Relaxed structures: F-43m AlP(100) on Fm-3m CaO(100)

4 cells of AlP(100) on 5 of CaO(100), with [01-1] along [01-3]; the film is strained by −1.9% and −1.9% in the plane and +1.9% along its normal. The learned potential PET-MAD placed the film on the substrate, for up to three pairs of terminations. DFT then relaxed up to 6 Å on each side of the interface, with the rest of the substrate held and the rest of the film rigid, and the same atoms of each slab alone.

The interface (28 Al, 40 Ca, 40 O and 28 P atoms), relaxed in r2SCAN+rVV10:
136
Lattice="3.3892 6.7783 0 -6.7783 3.3892 0 0 0 50.4" pbc="T T F"
Ca -1.694 1.692 7.006
O -3.39 3.386 7.037
O -0.001 3.386 7.037
Ca -5.083 5.081 7.006
Ca -1.694 5.081 7.006
Ca 1.696 5.081 7.006
O -3.39 6.775 7.037
O -0.001 6.775 7.037
O 3.389 6.775 7.037
Ca -1.694 8.47 7.006
O -1.695 1.694 9.382
Ca -6.778 3.388 9.372
Ca -3.389 3.388 9.372
Ca 0.001 3.388 9.372
O -5.085 5.084 9.382
O -1.695 5.084 9.382
O 1.694 5.084 9.382
Ca -3.389 6.777 9.372
Ca 0.001 6.777 9.372
O -1.695 8.473 9.382
O 0 0 11.763
Ca -1.695 1.695 11.763
O -3.389 3.389 11.763
O 0 3.389 11.763
Ca -5.084 5.084 11.763
Ca -1.695 5.084 11.763
Ca 1.695 5.084 11.763
O -3.389 6.778 11.763
O 0 6.778 11.763
Ca -1.695 8.473 11.763
Ca 0 0 14.16
O -1.695 1.695 14.16
Ca -3.389 3.389 14.16
Ca 0 3.389 14.16
O -5.084 5.084 14.16
O -1.695 5.084 14.16
O 1.695 5.084 14.16
Ca -3.389 6.778 14.16
Ca 0 6.778 14.16
O -1.695 8.473 14.16
O 0 0 16.556
Ca -1.695 1.695 16.556
O -3.389 3.389 16.556
O 0 3.389 16.556
Ca -5.084 5.084 16.556
Ca -1.695 5.084 16.556
Ca 1.695 5.084 16.556
O -3.389 6.778 16.556
O 0 6.778 16.556
Ca -1.695 8.473 16.556
Ca 0 0 18.953
O -1.695 1.695 18.953
Ca -3.389 3.389 18.953
Ca 0 3.389 18.953
O -5.084 5.084 18.953
O -1.695 5.084 18.953
O 1.695 5.084 18.953
Ca -3.389 6.778 18.953
Ca 0 6.778 18.953
O -1.695 8.473 18.953
Ca -1.686 1.686 21.345
O 0.029 3.352 21.346
Ca -1.681 5.078 21.301
Ca 1.681 5.087 21.319
O -0.036 6.814 21.336
Ca -1.696 8.484 21.335
O -6.73 3.393 21.387
O -3.442 3.382 21.359
Ca -5.091 5.082 21.357
O -3.389 6.788 21.351
O -1.688 5.053 23.495
O 1.642 5.105 23.525
O -1.705 1.69 23.592
Ca -3.37 6.793 23.703
Ca -3.244 3.373 23.756
Ca -0.051 3.475 23.834
Ca 0.02 6.682 23.786
Ca 3.207 6.788 23.874
O -4.959 5.119 24.03
O -1.763 8.477 24.053
Al -4.868 5.246 25.849
Al -1.745 8.301 25.868
P -1.375 6.082 26.53
P -4.448 7.59 26.459
P -3.542 3.126 26.617
P -0.039 0.945 26.67
Al 0.448 5.305 27.829
Al -1.648 2.099 27.944
Al -3.014 6.774 28.115
Al -5.172 3.626 28.241
P -0.597 3.705 29.317
P 1.066 7.054 29.335
P -4.07 5.243 29.53
P -2.401 8.578 29.519
Al 1.006 2.79 30.825
Al -2.299 4.437 30.825
Al 2.697 6.169 30.825
Al -0.618 7.819 30.826
P 0.197 1.066 32.223
P -3.192 2.761 32.223
P 1.892 4.455 32.223
P -1.497 6.15 32.223
Al -1.497 1.913 33.614
Al -4.886 3.608 33.614
Al 0.197 5.303 33.614
Al -3.192 6.997 33.614
P -0.65 3.608 35.006
P -4.039 5.303 35.006
P 1.045 6.997 35.006
P -2.344 8.692 35.006
Al 1.045 2.761 36.397
Al -2.344 4.455 36.397
Al 2.739 6.15 36.397
Al -0.65 7.844 36.397
P 0.197 1.066 37.788
P -3.192 2.761 37.788
P 1.892 4.455 37.788
P -1.497 6.15 37.788
Al -1.495 1.918 39.165
Al -4.884 3.614 39.19
Al 0.2 5.308 39.19
Al -3.189 7.002 39.165
P -0.658 3.599 40.562
P -4.031 5.323 40.566
P 1.053 7.018 40.566
P -2.353 8.682 40.562
Al 1.044 2.766 41.977
Al -2.343 4.46 41.98
Al 2.741 6.154 41.98
Al -0.651 7.85 41.977
P 0.444 0.95 43.415
Al -1.504 1.918 43.434
P -3.446 2.892 43.414
P 1.638 4.587 43.414
P -1.251 6.033 43.415
Al -3.198 7.002 43.434

The strained slab of F-43m AlP(100) alone (28 Al and 28 P atoms), relaxed in r2SCAN+rVV10:
56
Lattice="3.3892 6.7783 0 -6.7783 3.3892 0 0 0 30.24" pbc="T T F"
Al 1.036 2.756 6.566
Al -0.658 7.84 6.566
P 0.057 0.797 6.663
P -3.067 3.022 6.662
P 2.017 4.717 6.662
P -1.638 5.88 6.663
Al -1.505 1.91 8.119
Al -4.894 3.605 8.119
Al 0.19 5.299 8.119
Al -3.2 6.994 8.119
P -0.649 3.6 9.535
P -4.056 5.304 9.536
P 1.028 6.999 9.536
P -2.344 8.684 9.536
Al 1.036 2.757 10.938
Al -2.353 4.452 10.925
Al 2.731 6.146 10.925
Al -0.658 7.841 10.938
P 0.188 1.063 12.33
P -3.201 2.757 12.33
P 1.883 4.452 12.33
P -1.506 6.147 12.33
Al -1.506 1.91 13.722
Al -4.895 3.605 13.722
Al 0.188 5.299 13.722
Al -3.201 6.994 13.722
P -0.659 3.605 15.113
P -4.048 5.299 15.113
P 1.036 6.994 15.113
P -2.353 8.688 15.113
Al 1.036 2.757 16.504
Al -2.353 4.452 16.504
Al 2.73 6.147 16.504
Al -0.659 7.841 16.504
P 0.188 1.063 17.895
P -3.201 2.757 17.895
P 1.883 4.452 17.895
P -1.506 6.147 17.895
Al -1.504 1.915 19.272
Al -4.893 3.61 19.297
Al 0.191 5.305 19.297
Al -3.198 6.998 19.272
P -0.667 3.595 20.669
P -4.04 5.32 20.673
P 1.044 7.014 20.673
P -2.362 8.679 20.669
Al 1.035 2.763 22.084
Al -2.352 4.457 22.087
Al 2.732 6.151 22.087
Al -0.66 7.847 22.084
P 0.435 0.946 23.522
Al -1.512 1.915 23.541
P -3.455 2.889 23.521
P 1.629 4.584 23.521
P -1.26 6.03 23.522
Al -3.207 6.998 23.541

The interface (28 Al, 40 Ca, 40 O and 28 P atoms), relaxed in r2SCAN+rVV10:
136
Lattice="3.3892 6.7783 0 -6.7783 3.3892 0 0 0 53.76" pbc="T T F"
Ca -1.694 1.692 7.178
O -3.39 3.386 7.209
O -0.001 3.386 7.209
Ca -5.083 5.081 7.178
Ca -1.694 5.081 7.178
Ca 1.696 5.081 7.178
O -3.39 6.775 7.209
O -0.001 6.775 7.209
O 3.389 6.775 7.209
Ca -1.694 8.47 7.178
Ca -6.778 3.388 9.543
Ca -3.389 3.388 9.543
Ca 0.001 3.388 9.543
Ca -3.389 6.777 9.543
Ca 0.001 6.777 9.543
O -1.695 1.694 9.553
O -5.085 5.084 9.553
O -1.695 5.084 9.553
O 1.694 5.084 9.553
O -1.695 8.473 9.553
O 0 0 11.935
Ca -1.695 1.695 11.935
O -3.389 3.389 11.935
O 0 3.389 11.935
Ca -5.084 5.084 11.935
Ca -1.695 5.084 11.935
Ca 1.695 5.084 11.935
O -3.389 6.778 11.935
O 0 6.778 11.935
Ca -1.695 8.473 11.935
Ca 0 0 14.332
O -1.695 1.695 14.332
Ca -3.389 3.389 14.332
Ca 0 3.389 14.332
O -5.084 5.084 14.332
O -1.695 5.084 14.332
O 1.695 5.084 14.332
Ca -3.389 6.778 14.332
Ca 0 6.778 14.332
O -1.695 8.473 14.332
O 0 0 16.728
Ca -1.695 1.695 16.728
O -3.389 3.389 16.728
O 0 3.389 16.728
Ca -5.084 5.084 16.728
Ca -1.695 5.084 16.728
Ca 1.695 5.084 16.728
O -3.389 6.778 16.728
O 0 6.778 16.728
Ca -1.695 8.473 16.728
Ca 0 0 19.125
O -1.695 1.695 19.125
Ca -3.389 3.389 19.125
Ca 0 3.389 19.125
O -5.084 5.084 19.125
O -1.695 5.084 19.125
O 1.695 5.084 19.125
Ca -3.389 6.778 19.125
Ca 0 6.778 19.125
O -1.695 8.473 19.125
Ca -1.691 1.679 21.51
O -3.377 3.388 21.496
O 0.024 3.406 21.544
Ca -5.081 5.082 21.505
Ca -1.673 5.08 21.513
Ca 1.698 5.08 21.51
O -3.41 6.778 21.532
O 0.027 6.753 21.547
O 3.375 6.753 21.53
Ca -1.694 8.468 21.488
O -1.759 8.443 23.721
O -1.647 1.646 23.787
O -5.076 5.081 23.802
O -1.665 5.078 23.828
Ca -0.07 3.308 23.941
Ca -6.681 3.426 23.924
Ca -3.369 3.409 23.868
Ca -3.318 6.678 23.911
Ca -0.063 6.887 23.978
O 1.698 5.058 24.094
P 1.722 4.927 25.84
P -3.868 2.119 26.355
Al 0.402 5.085 27.737
Al -4.099 7.323 27.74
Al -2.283 2.006 27.925
Al -4.919 3.282 27.927
P -0.982 3.599 28.987
P -4.38 5.286 28.966
P 0.696 6.908 29.185
P -2.761 8.599 29.19
Al 0.681 2.683 30.418
Al -2.692 4.433 30.417
Al -1.018 7.777 30.525
Al 2.374 6.092 30.583
P -0.143 1.036 31.894
P -3.534 2.734 31.86
P 1.513 4.35 31.888
P -1.861 6.073 31.888
Al -1.853 1.853 33.279
Al -5.242 3.547 33.279
Al -0.158 5.242 33.279
Al -3.547 6.936 33.279
P -1.005 3.547 34.671
P -4.395 5.242 34.671
P 0.689 6.936 34.671
P -2.7 8.631 34.671
Al 0.689 2.7 36.062
Al -2.7 4.395 36.062
Al 2.384 6.089 36.062
Al -1.005 7.784 36.062
P -0.158 1.005 37.453
P -3.547 2.7 37.453
P 1.537 4.395 37.453
P -1.853 6.089 37.453
Al -1.853 1.853 38.844
Al -5.242 3.547 38.844
Al -0.158 5.242 38.844
Al -3.547 6.936 38.844
P -1.007 3.55 40.246
P -4.393 5.241 40.213
P 0.691 6.935 40.213
P -2.702 8.633 40.246
Al 0.716 2.689 41.609
Al -2.725 4.409 41.619
Al 2.359 6.103 41.619
Al -0.979 7.773 41.609
P -0.159 1.014 43.018
P -3.548 2.697 43.018
P 1.535 4.392 43.018
P -1.853 6.098 43.018
Al -1.641 2.278 44.33
Al -5.45 3.139 44.324
Al -0.366 4.833 44.324
Al -3.336 7.362 44.33
P -1.05 3.582 46.03
P -2.744 8.666 46.03

The strained slab of F-43m AlP(100) alone (28 Al and 28 P atoms), relaxed in r2SCAN+rVV10:
56
Lattice="3.3892 6.7783 0 -6.7783 3.3892 0 0 0 33.6" pbc="T T F"
P -3.194 2.176 6.808
P 1.89 3.87 6.811
Al -1.913 1.544 8.492
Al -4.467 2.821 8.493
Al 0.617 4.515 8.495
Al -3.608 6.627 8.495
P -0.65 3.029 9.818
P -4.037 4.723 9.818
P 1.047 6.419 9.818
P -2.344 8.115 9.818
Al 1.038 2.166 11.229
Al -2.335 3.894 11.231
Al 2.749 5.588 11.231
Al -0.657 7.249 11.229
P 0.199 0.488 12.632
P -3.19 2.182 12.615
P 1.893 3.877 12.616
P -1.495 5.572 12.633
Al -1.496 1.335 14.019
Al -4.885 3.03 14.019
Al 0.199 4.724 14.019
Al -3.19 6.419 14.019
P -0.648 3.03 15.41
P -4.037 4.724 15.41
P 1.046 6.419 15.41
P -2.343 8.113 15.41
Al 1.046 2.182 16.802
Al -2.343 3.877 16.802
Al 2.741 5.572 16.802
Al -0.648 7.266 16.802
P 0.199 0.488 18.193
P -3.19 2.182 18.193
P 1.894 3.877 18.193
P -1.496 5.572 18.193
Al -1.496 1.335 19.584
Al -4.885 3.03 19.584
Al 0.199 4.724 19.584
Al -3.19 6.419 19.584
P -0.65 3.032 20.986
P -4.036 4.723 20.953
P 1.048 6.418 20.953
P -2.345 8.116 20.986
Al 1.073 2.172 22.348
Al -0.621 7.255 22.348
Al -2.368 3.891 22.358
Al 2.716 5.586 22.358
P 0.198 0.497 23.758
P -3.191 2.18 23.758
P 1.893 3.874 23.758
P -1.496 5.58 23.758
Al -1.284 1.761 25.07
Al -5.093 2.621 25.063
Al -0.009 4.316 25.063
Al -2.979 6.845 25.07
P -0.693 3.065 26.77
P -2.387 8.149 26.77
